Relaxed crystal structures

CsKPdC2 (P3m1), relaxed in r2SCAN:
{"group": "P3m1", "cell": {"a": 5.441, "c": 5.272}, "sites": [["Pd", "1a", 0, 0, 0], ["C", "1a", 0, 0, 0.3833], ["C", "1a", 0, 0, 0.6228], ["Cs", "1b", "1/3", "2/3", 0.2747], ["K", "1c", "2/3", "1/3", 0.717]]}

Cs3KPd2C4 (Cm), relaxed in r2SCAN:
{"group": "Im", "cell": {"a": 9.645, "b": 5.547, "c": 10.535, "beta": 90.26}, "sites": [["Pd", "2a", 0.006, 0, 0], ["Pd", "2a", 0.9863, 0, 0.5004], ["C", "2a", 0.0116, 0, 0.1901], ["C", "2a", 0.0012, 0, 0.3095], ["C", "2a", 0.9812, 0, 0.6897], ["C", "2a", 0.9908, 0, 0.8093], ["K", "2a", 0.3293, 0, 0.1387], ["Cs", "2a", 0.3283, 0, 0.6383], ["Cs", "2a", 0.6621, 0, 0.3614], ["Cs", "2a", 0.6629, 0, 0.8643]]}

Cs3KPdPtC4 (Cm), relaxed in r2SCAN:
{"group": "Im", "cell": {"a": 9.663, "b": 5.548, "c": 10.476, "beta": 90.09}, "sites": [["Pd", "2a", 0.006, 0, 0], ["Pt", "2a", 0.986, 0, 0.5], ["C", "2a", 0.0112, 0, 0.191], ["C", "2a", -0.0003, 0, 0.3112], ["C", "2a", 0.9826, 0, 0.6882], ["C", "2a", 0.9913, 0, 0.8087], ["K", "2a", 0.3305, 0, 0.1302], ["Cs", "2a", 0.3278, 0, 0.635], ["Cs", "2a", 0.6613, 0, 0.3569], ["Cs", "2a", 0.6631, 0, 0.859]]}

Cs3NaPd2C4 (Cm), relaxed in r2SCAN:
{"group": "Im", "cell": {"a": 9.389, "b": 5.534, "c": 10.473, "beta": 88.93}, "sites": [["Pd", "2a", 0.02, 0, 0], ["Pd", "2a", 0.9764, 0, 0.5019], ["C", "2a", 0.0266, 0, 0.1909], ["C", "2a", 0.0045, 0, 0.3101], ["C", "2a", 0.9733, 0, 0.6912], ["C", "2a", 0.9938, 0, 0.8099], ["Na", "2a", 0.3109, 0, 0.1149], ["Cs", "2a", 0.3341, 0, 0.6289], ["Cs", "2a", 0.6586, 0, 0.3425], ["Cs", "2a", 0.663, 0, 0.8636]]}

Cs3K3Pd2PtC6 (Cm), relaxed in r2SCAN:
{"group": "Im", "cell": {"a": 10.858, "b": 5.389, "c": 15.705, "beta": 119.5}, "sites": [["Pt", "2a", 0.9883, 0, 0.9961], ["C", "2a", 0.0106, 0, 0.1284], ["C", "2a", 0.0266, 0, 0.2138], ["Pd", "2a", 0.0315, 0, 0.3428], ["C", "2a", 0.0247, 0, 0.4681], ["C", "2a", 0.0081, 0, 0.5421], ["Pd", "2a", 0.987, 0, 0.6625], ["C", "2a", 0.9717, 0, 0.7841], ["C", "2a", 0.9724, 0, 0.8648], ["K", "2a", 0.3236, 0, 0.2029], ["K", "2a", 0.3463, 0, 0.5351], ["Cs", "2a", 0.3352, 0, 0.8708], ["Cs", "2a", 0.6841, 0, 0.1329], ["Cs", "2a", 0.6583, 0, 0.4592], ["K", "2a", 0.6682, 0, 0.7967]]}

Cs6K4Pd3Pt2C10 (Cm), relaxed in r2SCAN:
{"group": "Cm", "cell": {"a": 14.107, "b": 5.451, "c": 26.176, "beta": 137.37}, "sites": [["Pt", "2a", 0.0147, 0, 0.0059], ["C", "2a", 0.0171, 0, 0.082], ["C", "2a", 0.0199, 0, 0.1314], ["Pd", "2a", 0.0042, 0, 0.2017], ["C", "2a", 0.9795, 0, 0.2673], ["C", "2a", 0.9618, 0, 0.3082], ["Pt", "2a", 0.9542, 0, 0.3804], ["C", "2a", 0.9596, 0, 0.4581], ["C", "2a", 0.9728, 0, 0.5114], ["Pd", "2a", 0.9835, 0, 0.5921], ["C", "2a", -0.0079, 0, 0.6721], ["C", "2a", 0.0029, 0, 0.7245], ["Pd", "2a", 0.0171, 0, 0.8067], ["C", "2a", 0.024, 0, 0.8856], ["C", "2a", 0.0187, 0, 0.9317], ["K", "2a", 0.6836, 0, 0.9274], ["K", "2a", 0.6706, 0, 0.124], ["K", "2a", 0.643, 0, 0.3088], ["Cs", "2a", 0.6414, 0, 0.5107], ["Cs", "2a", 0.671, 0, 0.7228], ["K", "2a", 0.3218, 0, 0.2727], ["Cs", "2a", 0.2988, 0, 0.4621], ["Cs", "2a", 0.3266, 0, 0.6746], ["Cs", "2a", 0.3464, 0, 0.8819], ["Cs", "2a", 0.346, 0, 0.0809]]}

Cs6K4Pd3Pt2C10 (P1), relaxed in r2SCAN:
{"group": "P1", "cell": {"a": 7.59, "b": 7.598, "c": 26.224, "alpha": 133.72, "beta": 133.59, "gamma": 77.61}, "sites": [["Pt", "1a", 0.982, 0, 0.9964], ["C", "1a", 0.9922, 0.0138, 0.0764], ["C", "1a", 1.0092, 0.0159, 0.1282], ["Pd", "1a", 0.0281, 0.0131, 0.208], ["C", "1a", 0.0327, 0.005, 0.2833], ["C", "1a", 0.0193, -0.0059, 0.3266], ["Pt", "1a", 0.0089, -0.013, 0.3988], ["C", "1a", 0.008, -0.013, 0.4736], ["C", "1a", 0.0117, -0.0092, 0.5233], ["Pd", "1a", 0.013, 0.9922, 0.6007], ["C", "1a", 1.0105, 0.99, 0.6756], ["C", "1a", 1.0057, 0.9832, 0.7214], ["Pd", "1a", 0.9939, 0.9695, 0.7931], ["C", "1a", 0.9832, 0.9649, 0.866], ["C", "1a", 0.9807, 0.9792, 0.9165], ["K", "1a", 0.3414, 0.6612, 0.2555], ["K", "1a", 0.3484, 0.6651, 0.4559], ["K", "1a", 0.3344, 0.6463, 0.6517], ["K", "1a", 0.3315, 0.656, 0.848], ["Cs", "1a", 0.3363, 0.6635, 0.0529], ["Cs", "1a", 0.6585, 0.324, 0.1397], ["Cs", "1a", 0.6838, 0.3287, 0.3455], ["Cs", "1a", 0.6749, 0.3193, 0.5411], ["Cs", "1a", 0.6739, 0.3176, 0.7419], ["Cs", "1a", 0.6684, 0.3383, 0.9434]]}

Cs3K3Pd2PtC6 (C2), relaxed in r2SCAN:
{"group": "C2", "cell": {"a": 22.378, "b": 7.36, "c": 10.318, "beta": 109.78}, "sites": [["Pt", "4c", 0.9175, 0, 0.764], ["Pd", "4c", 0.0846, 0.4973, 0.7716], ["Pd", "4c", 0.2526, 0.0167, 0.7327], ["C", "4c", 0.9821, 0.8128, 0.7725], ["C", "4c", 0.0235, 0.6924, 0.7808], ["C", "4c", 0.1465, 0.3092, 0.7547], ["C", "4c", 0.1887, 0.2034, 0.7429], ["C", "4c", 0.3145, 0.8199, 0.7354], ["C", "4c", 0.3541, 0.6919, 0.753], ["K", "4c", 0.0704, 0.1055, 0.9194], ["Cs", "4c", 0.2448, 0.6204, 0.9248], ["K", "4c", 0.4077, 0.1028, 0.9105], ["Cs", "4c", 0.0933, 0.892, 0.5807], ["K", "4c", 0.2629, 0.4113, 0.5904], ["Cs", "4c", 0.4253, 0.8986, 0.5795]]}

Cs6K4Pd3Pt2C10 (C2/m), relaxed in r2SCAN:
{"group": "C2/m", "cell": {"a": 47.546, "b": 5.441, "c": 5.241, "beta": 90.37}, "sites": [["Pd", "2a", 0, 0, 0], ["C", "4i", -0.0005, 0, 0.3796], ["Pd", "4i", 0.5906, 0, 0.039], ["C", "4i", 0.5903, 0, 0.4179], ["C", "4i", 0.5904, 0, 0.6584], ["Pt", "4i", 0.1968, 0, 0.0152], ["C", "4i", 0.1971, 0, 0.3943], ["C", "4i", 0.1965, 0, 0.6361], ["K", "4i", 0.061, 0, 0.3129], ["K", "4i", 0.5294, 0, 0.7311], ["Cs", "4i", 0.6608, 0, 0.2988], ["Cs", "4i", 0.1265, 0, 0.7578], ["Cs", "4i", 0.2673, 0, 0.27]]}

Cs6K4Pd3Pt2C10 (C2/m), relaxed in r2SCAN:
{"group": "I2/m", "cell": {"a": 10.914, "b": 5.433, "c": 26.219, "beta": 119.17}, "sites": [["Pd", "2a", 0, 0, 0], ["C", "4i", 0.0245, 0, 0.081], ["C", "4i", 0.0277, 0, 0.1298], ["Pt", "4i", 0.0252, 0, 0.2046], ["C", "4i", 0.0231, 0, 0.2796], ["C", "4i", 0.0193, 0, 0.327], ["Pd", "4i", 0.0094, 0, 0.401], ["C", "4i", 0.0017, 0, 0.4763], ["K", "4i", 0.333, 0, 0.1266], ["K", "4i", 0.3327, 0, 0.3216], ["Cs", "4i", 0.3397, 0, 0.5213], ["Cs", "4i", 0.3378, 0, 0.7215], ["Cs", "4i", 0.3237, 0, 0.9207]]}
